Relaxed crystal structures

CoPdSb4 (P2/m), relaxed in r2SCAN:
{"group": "P2/m", "cell": {"a": 5.33, "b": 3.83, "c": 6.463, "beta": 89.9}, "sites": [["Co", "1a", 0, 0, 0], ["Pd", "1h", 0.5, 0.5, 0.5], ["Sb", "2m", 0.1965, 0, 0.6515], ["Sb", "2n", 0.2762, 0.5, 0.1265]]}

PdAuSb4 (P21/c), relaxed in r2SCAN:
{"group": "P2_1/c", "cell": {"a": 6.625, "b": 6.626, "c": 6.625, "beta": 89.73}, "sites": [["Au", "2a", 0, 0, 0], ["Pd", "2d", 0.5, 0, 0.5], ["Sb", "4e", 0.3832, 0.3713, 0.3716], ["Sb", "4e", 0.1318, 0.6206, 0.8794]]}

PdAuSb4 (P2/m), relaxed in r2SCAN:
{"group": "P2/m", "cell": {"a": 5.366, "b": 4.238, "c": 6.642, "beta": 90.19}, "sites": [["Au", "1a", 0, 0, 0], ["Pd", "1h", 0.5, 0.5, 0.5], ["Sb", "2m", 0.222, 0, 0.6235], ["Sb", "2n", 0.2916, 0.5, 0.1355]]}

LaGdSb4 (Cmc21), relaxed in r2SCAN:
{"group": "Cmc2_1", "cell": {"a": 6.258, "b": 6.141, "c": 18.601}, "sites": [["La", "4a", 0, 0.3786, 0.107], ["Gd", "4a", 0, 0.9019, 0.3865], ["Sb", "4a", 0, 0.8753, 0.054], ["Sb", "4a", 0, 0.3931, 0.4305], ["Sb", "8b", 0.2584, 0.1217, 0.2502]]}

PdAuSb4 (Amm2), relaxed in r2SCAN:
{"group": "Amm2", "cell": {"a": 5.603, "b": 4.205, "c": 12.898}, "sites": [["Pd", "2a", 0, 0, 0], ["Au", "2b", 0.5, 0, 0.3295], ["Sb", "2a", 0, 0, 0.3714], ["Sb", "2a", 0, 0, 0.6245], ["Sb", "2b", 0.5, 0, 0.6947], ["Sb", "2b", 0.5, 0, 0.9723]]}

PdSb2 (C2/m), no spin, relaxed in r2SCAN:
{"group": "C2/m", "cell": {"a": 13.33, "b": 4.46, "c": 5.873, "beta": 116.66}, "sites": [["Pd", "4i", 0.8997, 0, 0.7519], ["Sb", "4i", 0.8926, 0, 0.1942], ["Sb", "4i", 0.3276, 0, 0.4357]]}

LaBiSb4 (P21/m), relaxed in r2SCAN:
{"group": "P2_1/m", "cell": {"a": 4.542, "b": 4.415, "c": 19.48, "beta": 91.91}, "sites": [["La", "2e", 0.2371, 0.25, 0.867], ["Bi", "2e", 0.2255, 0.25, 0.6575], ["Sb", "2e", 0.7542, 0.25, -0.0005], ["Sb", "2e", 0.2706, 0.25, 0.1811], ["Sb", "2e", 0.3275, 0.25, 0.3264], ["Sb", "2e", 0.2132, 0.25, 0.5055]]}

GdBiSb4 (P21/m), relaxed in r2SCAN:
{"group": "P2_1/m", "cell": {"a": 4.442, "b": 4.357, "c": 19.388, "beta": 92.16}, "sites": [["Gd", "2e", 0.2295, 0.25, 0.8718], ["Sb", "2e", 0.2467, 0.25, 0.6555], ["Sb", "2e", 0.7514, 0.25, -0.0002], ["Sb", "2e", 0.2779, 0.25, 0.1732], ["Bi", "2e", 0.2913, 0.25, 0.3239], ["Sb", "2e", 0.2216, 0.25, 0.5082]]}

LaSnSb4 (P21/m), relaxed in r2SCAN:
{"group": "P2_1/m", "cell": {"a": 4.397, "b": 4.365, "c": 19.819, "beta": 91.15}, "sites": [["La", "2e", 0.2402, 0.25, 0.8663], ["Sb", "2e", 0.2199, 0.25, 0.6516], ["Sb", "2e", 0.7545, 0.25, -0.0002], ["Sb", "2e", 0.264, 0.25, 0.1845], ["Sn", "2e", 0.2885, 0.25, 0.3268], ["Sb", "2e", 0.2208, 0.25, 0.5081]]}

LaBiSb4 (C2/m), relaxed in r2SCAN:
{"group": "C2/m", "cell": {"a": 76.156, "b": 4.438, "c": 4.572, "beta": 92.66}, "sites": [["La", "4i", 0.6571, 0, 0.4295], ["La", "4i", 0.2247, 0, 0.9803], ["Bi", "4i", 0.0236, 0, 0.9515], ["Bi", "4i", 0.1077, 0, 0.8874], ["Sb", "4i", 0.0626, 0, 0.9802], ["Sb", "4i", 0.1461, 0, 0.921], ["Sb", "4i", 0.5189, 0, 0.5092], ["Sb", "4i", 0.5657, 0, 0.403], ["Sb", "4i", 0.6035, 0, 0.4458], ["Sb", "4i", 0.6913, 0, 0.9555], ["Sb", "4i", 0.1914, 0, 0.4543], ["Sb", "4i", 0.7355, 0, 0.4887]]}

LaBiSb4 (P21/m), relaxed in r2SCAN:
{"group": "P2_1/m", "cell": {"a": 4.536, "b": 4.427, "c": 19.886, "beta": 100.55}, "sites": [["La", "2e", 0.1401, 0.25, 0.8673], ["Sb", "2e", 0.9079, 0.25, 0.6539], ["Sb", "2e", 0.7459, 0.25, -0.0004], ["Sb", "2e", 0.396, 0.25, 0.178], ["Bi", "2e", 0.5223, 0.25, 0.3268], ["Sb", "2e", 0.7927, 0.25, 0.5078]]}
